Relaxed surfaces of RbKNaFeF6 (F-43m)

Miller indices refer to the conventional cell with roughly a = 8.4 Å. A slab's termination, or an adsorbate's site, needn't be the most stable one. Unless it was free, the lattice is the bulk crystal's, which may come from another functional.

A (310) slab (48 F, 8 Fe, 8 K, 8 Na and 8 Rb atoms), relaxed in r2SCAN+U:
80
Lattice="8.3716 0 0 0 13.2367 0 0 0 26.394" pbc="T T F"
F 4.117 6.112 8.113
F 8.317 12.864 8.155
F 6.091 7.879 8.505
Rb 1.941 1.472 8.644
F 2.263 7.91 8.593
Na 8.362 8.184 8.569
Fe 4.183 7.856 8.759
K 6.518 1.445 8.901
F 0.009 3.374 9.109
F 4.214 9.723 9.083
F 4.239 3.141 9.324
F 8.313 10.155 9.368
Rb 6.293 5.187 9.791
K 2.107 5.191 9.91
Na 4.184 11.797 9.923
F 1.948 12.047 9.926
Fe 8.362 12.003 9.853
F 6.406 12.067 9.946
F 4.192 0.76 10.52
F 0.024 0.582 10.64
F 8.363 7.138 10.562
F 4.242 7.405 10.574
F 2.251 2.639 11.185
Fe 4.19 2.605 11.179
Na 0.013 2.71 11.246
Rb 2.063 9.337 11.192
K 6.323 9.367 11.184
F 6.132 2.633 11.259
F 0.001 11.377 11.733
F 4.174 4.469 11.752
F 0.004 4.787 11.959
F 4.226 11.074 12.037
K 2.057 -0.001 12.526
F 6.429 6.601 12.503
Fe 8.362 6.648 12.469
F 1.933 6.652 12.461
Na 4.187 6.585 12.598
Rb 6.288 13.226 12.567
F 4.16 1.97 13.006
F 8.319 8.515 12.969
F 8.345 1.999 13.387
F 4.133 8.693 13.423
Rb 2.102 3.981 13.827
Na 0.001 10.622 13.797
K 6.244 3.973 13.869
F 2.244 10.608 13.89
Fe 4.177 10.56 13.925
F 6.119 10.556 13.935
F 0.039 6.134 14.357
F 4.191 12.421 14.436
F 8.36 12.738 14.643
F 4.187 5.831 14.661
F 1.946 1.338 15.134
Na 4.198 1.261 15.147
F 6.437 1.331 15.209
Fe 0.004 1.366 15.215
K 2.138 7.841 15.209
Rb 6.248 7.871 15.202
F 4.209 3.389 15.754
F 0.059 9.8 15.819
F 4.175 10.068 15.832
F 0.005 3.212 15.871
F 2.219 5.14 16.448
Fe 4.175 5.204 16.541
F 6.134 5.161 16.468
Na 8.37 5.412 16.471
K 6.292 12.016 16.483
Rb 2.107 12.02 16.603
F 4.127 7.053 17.025
F 0.054 0.833 17.071
F 4.195 0.597 17.284
F 0.027 7.485 17.313
K 2.332 2.525 17.493
Fe 8.369 9.352 17.635
Rb 6.127 2.5 17.749
Na 4.175 9.024 17.826
F 6.448 9.298 17.8
F 1.904 9.329 17.892
F 4.131 4.344 18.24
F 8.301 11.098 18.277

A (110) slab (24 F, 4 Fe, 4 K, 4 Na and 4 Rb atoms), relaxed in r2SCAN+U:
40
Lattice="5.9196 0 0 0 8.3716 0 0 0 27.526" pbc="T T F"
F 1.507 8.312 8.129
F 4.413 8.312 8.129
Rb 0 1.914 9.304
Fe 2.96 8.358 9.305
F 2.96 1.981 9.378
Na 2.96 4.19 9.416
F 2.96 6.38 9.431
K 0 6.605 9.483
F 1.616 0.027 10.797
F 4.304 0.027 10.797
F 1.324 4.191 10.799
F 4.595 4.191 10.799
F 0 2.244 12.242
Fe 0 4.181 12.22
K 2.96 2.016 12.254
F 0 6.125 12.261
Rb 2.96 6.312 12.301
Na 0 0.007 12.354
F 1.39 4.173 13.57
F 4.53 4.173 13.57
F 1.57 8.359 13.956
F 4.35 8.359 13.956
Rb 0 2.127 15.225
Na 2.96 4.193 15.173
F 2.96 1.939 15.265
K 0 6.202 15.273
F 2.96 6.429 15.284
Fe 2.96 8.367 15.305
F 1.635 0.004 16.727
F 4.284 0.004 16.727
F 1.344 4.212 16.729
F 4.575 4.212 16.729
K 2.96 2.419 18.044
Na 0 0.004 18.11
F 0 2.194 18.095
F 0 6.167 18.148
Fe 0 4.172 18.221
Rb 2.96 6.1 18.222
F 1.453 4.126 19.397
F 4.466 4.126 19.397

A (111) slab (36 F, 6 Fe, 6 K, 6 Na and 6 Rb atoms), relaxed in r2SCAN+U with the first 22 atoms held:
60
Lattice="5.9196 0 0 0 10.2531 0 0 0 30.4001" pbc="T T F"
Na 2.96 1.709 12.783
Na 0 6.835 12.783
K 0 3.418 13.992
K 2.96 8.544 13.992
F 1.373 0.793 14.079
F 4.546 0.793 14.079
F 2.96 3.541 14.079
F 1.587 5.919 14.079
F 4.333 5.919 14.079
F 0 8.667 14.079
Fe 0 0 15.2
Fe 2.96 5.127 15.2
F 0 1.586 16.321
F 1.587 4.334 16.321
F 4.333 4.334 16.321
F 2.96 6.712 16.321
F 1.373 9.46 16.321
F 4.546 9.46 16.321
Rb 2.96 1.709 16.408
Rb 0 6.835 16.408
Na 0 3.418 17.617
Na 2.96 8.544 17.617
Na 0 0.01 8.134
F 1.589 9.351 9.129
F 4.33 9.351 9.129
F 0 1.802 9.224
F 1.382 4.184 9.31
F 4.538 4.184 9.31
F 2.96 6.96 9.251
K 0 6.621 9.375
K 2.96 1.964 9.473
Fe 2.96 8.544 10.265
Fe 0 3.416 10.353
F 1.573 7.798 11.439
F 4.346 7.798 11.439
F 2.96 10.168 11.375
F 1.36 2.593 11.51
F 4.56 2.593 11.51
F 0 4.989 11.528
Rb 2.96 5.159 11.505
Rb 0 10.243 11.609
K 2.96 5.126 18.724
F 2.96 0.143 18.866
F 1.608 2.573 18.907
F 4.312 2.573 18.907
F 1.4 7.56 18.948
F 4.519 7.56 18.948
F 0 5.219 18.999
K 0 10.232 18.969
Fe 2.96 1.711 20.035
Fe 0 6.836 20.101
F 1.567 0.925 21.059
F 4.353 0.925 21.059
Rb 0 3.248 21.099
F 0 8.436 21.102
F 2.96 3.305 21.208
Rb 2.96 8.703 21.169
F 1.362 6.03 21.261
F 4.558 6.03 21.261
Na 2.96 5.123 22.233

A (210) slab (36 F, 6 Fe, 6 K, 6 Na and 6 Rb atoms), relaxed in r2SCAN+U with the first 29 atoms held:
60
Lattice="8.3716 0 0 4.1858 9.3598 0 0 0 27.8653" pbc="T T F"
Fe 4.186 5.616 11.559
F 6.128 5.616 11.559
Na 8.372 5.616 11.559
F 10.615 5.616 11.559
F 4.186 0.869 11.694
F 4.186 7.353 12.428
Rb 2.093 2.808 12.495
K 6.279 2.808 12.495
F 8.372 7.623 12.562
F 4.186 4.747 13.296
Na 0 0 13.431
F 2.244 0 13.431
Fe 4.186 0 13.431
F 6.128 0 13.431
F 8.372 4.612 13.566
F 4.186 1.737 14.299
F 8.372 2.007 14.434
Rb 6.279 6.552 14.367
K 10.465 6.552 14.367
F 8.372 8.491 15.168
F 1.942 3.744 15.303
Na 4.186 3.744 15.303
F 6.43 3.744 15.303
Fe 8.372 3.744 15.303
F 4.186 8.356 15.438
K 2.093 0.936 16.239
Rb 6.279 0.936 16.239
F 8.372 5.481 16.171
F 4.186 5.751 16.306
F 8.431 3.011 8.097
F 0.075 0.137 8.917
Rb 6.469 4.823 8.863
K 10.212 4.734 9.08
F 8.42 6.585 9.54
Fe 8.384 1.87 9.629
F 2.003 1.947 9.716
F 6.394 1.91 9.668
Na 4.196 1.9 9.8
F 4.183 6.423 9.808
Rb 10.5 8.376 10.514
F 4.194 3.887 10.641
F 8.34 3.577 10.672
K 6.115 8.398 10.655
F 8.371 1.018 11.421
F 8.368 2.95 17.107
F 6.168 7.412 17.118
F 10.606 7.446 17.114
F 4.156 2.773 17.226
Fe 4.205 7.508 17.214
Na 8.377 7.606 17.165
F 4.254 9.286 17.895
K 6.013 4.741 17.999
Rb 2.206 4.769 18.14
F 4.171 0.192 18.294
F 4.223 6.538 18.832
Fe 4.175 1.967 18.931
Na 8.362 1.704 19.006
F 6.103 1.961 19.03
F 2.253 1.939 19.052
F 4.191 3.545 19.892

A (100) slab (24 F, 4 Fe, 4 K, 4 Na and 4 Rb atoms), relaxed in r2SCAN+U with the first 20 atoms held:
40
Lattice="5.9196 0 0 0 5.9196 0 0 0 30.7011" pbc="T T F"
Fe 0 0 12.136
F 1.373 1.373 12.136
F 4.546 1.373 12.136
Na 2.96 2.96 12.136
F 1.373 4.546 12.136
F 4.546 4.546 12.136
F 0 0 14.078
K 2.96 0 14.229
Rb 0 2.96 14.229
F 2.96 2.96 14.38
Na 0 0 16.322
F 1.587 1.587 16.322
F 4.333 1.587 16.322
Fe 2.96 2.96 16.322
F 1.587 4.333 16.322
F 4.333 4.333 16.322
F 2.96 2.96 18.264
Rb 2.96 0 18.415
K 0 2.96 18.415
F 0 0 18.565
Na 0 0 7.86
F 1.614 1.632 7.939
F 4.305 1.632 7.939
F 1.614 4.288 7.939
F 4.305 4.288 7.939
Fe 2.96 2.96 8.093
Rb 2.96 0 10.009
K 0 2.96 9.975
F 2.96 2.96 9.972
F 0 0 10.175
Fe 0 0 20.508
F 1.371 1.372 20.502
F 4.549 1.372 20.502
F 1.371 4.548 20.502
F 4.549 4.548 20.502
Na 2.96 2.96 20.577
K 2.96 0 22.363
F 0 0 22.454
Rb 0 2.96 22.592
F 2.96 2.96 22.781

A (221) slab (48 F, 8 Fe, 8 K, 8 Na and 8 Rb atoms), relaxed in r2SCAN+U with the first 36 atoms held:
80
Lattice="5.9196 0 0 0 17.7589 0 0 0 28.4574" pbc="T T F"
F 1.373 1.515 12.035
F 4.546 1.515 12.035
Na 0 5.92 12.136
Fe 2.96 14.799 12.136
F 1.373 10.324 12.236
F 4.546 10.324 12.236
K 2.96 7.893 12.833
F 2.96 16.63 12.783
Rb 0 16.772 12.833
F 0 8.035 12.884
F 1.587 14.341 13.431
F 4.333 14.341 13.431
Na 2.96 0.987 13.531
Fe 0 9.866 13.531
F 1.587 5.391 13.632
F 4.333 5.391 13.632
K 0 2.96 14.229
F 0 11.697 14.178
Rb 2.96 11.839 14.229
F 2.96 3.102 14.279
F 1.373 9.408 14.826
F 4.546 9.408 14.826
Fe 2.96 4.933 14.926
Na 0 13.812 14.926
F 1.373 0.458 15.027
F 4.546 0.458 15.027
F 2.96 6.764 15.574
Rb 0 6.906 15.624
K 2.96 15.786 15.624
F 0 15.928 15.674
F 1.587 4.475 16.221
F 4.333 4.475 16.221
Fe 0 0 16.322
Na 2.96 8.879 16.322
F 1.587 13.284 16.422
F 4.333 13.284 16.422
Na 2.96 3.047 8.165
F 1.505 7.308 8.182
F 4.415 7.308 8.182
F 2.96 5.067 8.763
K 0 5.214 8.925
Fe 2.96 6.969 9.31
F 1.374 2.439 9.397
F 4.545 2.439 9.397
Rb 0 8.746 9.997
F 2.96 8.823 10.03
F 0 0.15 10.116
K 2.96 17.583 10.295
Fe 0 1.931 10.696
F 1.616 6.5 10.717
F 4.303 6.5 10.717
Na 2.96 10.831 10.885
F 1.585 15.244 10.902
F 4.334 15.244 10.902
F 0 3.801 11.342
Rb 2.96 3.954 11.472
F 2.96 12.908 11.507
K 0 13.233 11.593
F 0 1.909 16.919
Rb 2.96 1.732 16.969
K 0 10.817 16.958
F 2.96 10.993 17.093
F 1.381 17.308 17.548
F 4.539 17.308 17.548
Na 0 3.973 17.572
Fe 2.96 12.853 17.741
F 1.344 8.346 17.773
F 4.576 8.346 17.773
F 2.96 14.629 18.346
Rb 0 14.969 18.326
F 0 5.98 18.378
K 2.96 6.243 18.372
F 1.581 12.322 19.04
F 4.338 12.322 19.04
Fe 0 7.796 19.155
Rb 2.96 9.671 19.71
F 0 9.68 19.785
F 1.459 7.369 20.247
F 4.46 7.369 20.247
Na 0 11.727 20.269

A (100) slab (48 F, 8 Fe, 8 K, 8 Na and 8 Rb atoms), relaxed in r2SCAN+U:
80
Lattice="8.3716 0 0 0 8.3716 0 0 0 32.6432" pbc="T T F"
F 0.082 0.33 8.069
Rb 6.279 2.093 8.088
F 4.104 3.856 8.069
K 2.093 2.093 8.358
Fe 0.011 0.042 9.968
F 6.428 0.109 9.982
F 4.194 2.122 10.009
F 8.364 2.064 10.009
Fe 4.174 4.144 9.968
F 6.13 4.077 9.982
F 1.967 0.114 10.056
F 2.219 4.072 10.056
Na 8.361 4.323 10.147
F 4.142 6.048 10.085
F 0.044 6.509 10.085
Na 4.196 8.234 10.147
F 8.337 0.106 11.929
F 4.221 4.08 11.929
K 6.279 2.093 12.129
K 2.093 6.279 12.076
Rb 6.279 6.279 12.092
Rb 2.093 2.093 12.184
F 8.366 4.213 12.31
F 4.191 8.345 12.31
Na 8.37 0.014 14.198
F 4.183 1.925 14.247
F 0.002 2.261 14.247
F 1.94 4.199 14.234
Na 4.187 4.172 14.198
F 6.428 4.198 14.236
F 8.365 6.145 14.228
F 4.192 6.412 14.228
F 2.245 8.358 14.234
F 6.129 8.359 14.236
Fe 8.369 4.204 14.251
Fe 4.188 8.354 14.251
F 8.366 4.21 16.188
F 4.191 8.347 16.188
K 2.093 2.093 16.332
Rb 6.279 2.093 16.323
Rb 2.093 6.279 16.32
K 6.279 6.279 16.309
F 0.005 0.024 16.455
F 4.18 4.162 16.455
Fe 0.003 0.018 18.392
F 1.944 0.013 18.408
F 6.431 0.014 18.409
F 0.007 1.959 18.415
F 4.179 2.227 18.415
Na 0.001 4.199 18.446
F 2.242 4.173 18.408
Fe 4.183 4.168 18.392
F 6.126 4.172 18.409
F 4.188 6.11 18.396
F 8.37 6.447 18.396
Na 4.185 8.358 18.446
F 0.005 0.027 20.333
F 4.181 4.158 20.333
K 2.093 6.279 20.511
Rb 6.279 6.279 20.459
Rb 2.093 2.093 20.55
K 6.279 2.093 20.565
F 0.034 4.291 20.714
F 4.152 8.266 20.714
Na 0.011 0.138 22.496
Na 4.175 4.048 22.496
F 4.23 1.863 22.558
F 8.327 2.323 22.558
F 6.405 4.301 22.587
F 0.008 6.25 22.634
F 4.178 6.308 22.634
F 6.153 8.257 22.587
Fe 8.36 4.227 22.675
F 1.944 4.294 22.661
F 2.242 8.263 22.661
Fe 4.198 8.33 22.675
K 6.279 6.279 24.285
F 8.29 4.515 24.575
Rb 2.093 6.279 24.555
F 4.268 8.042 24.575
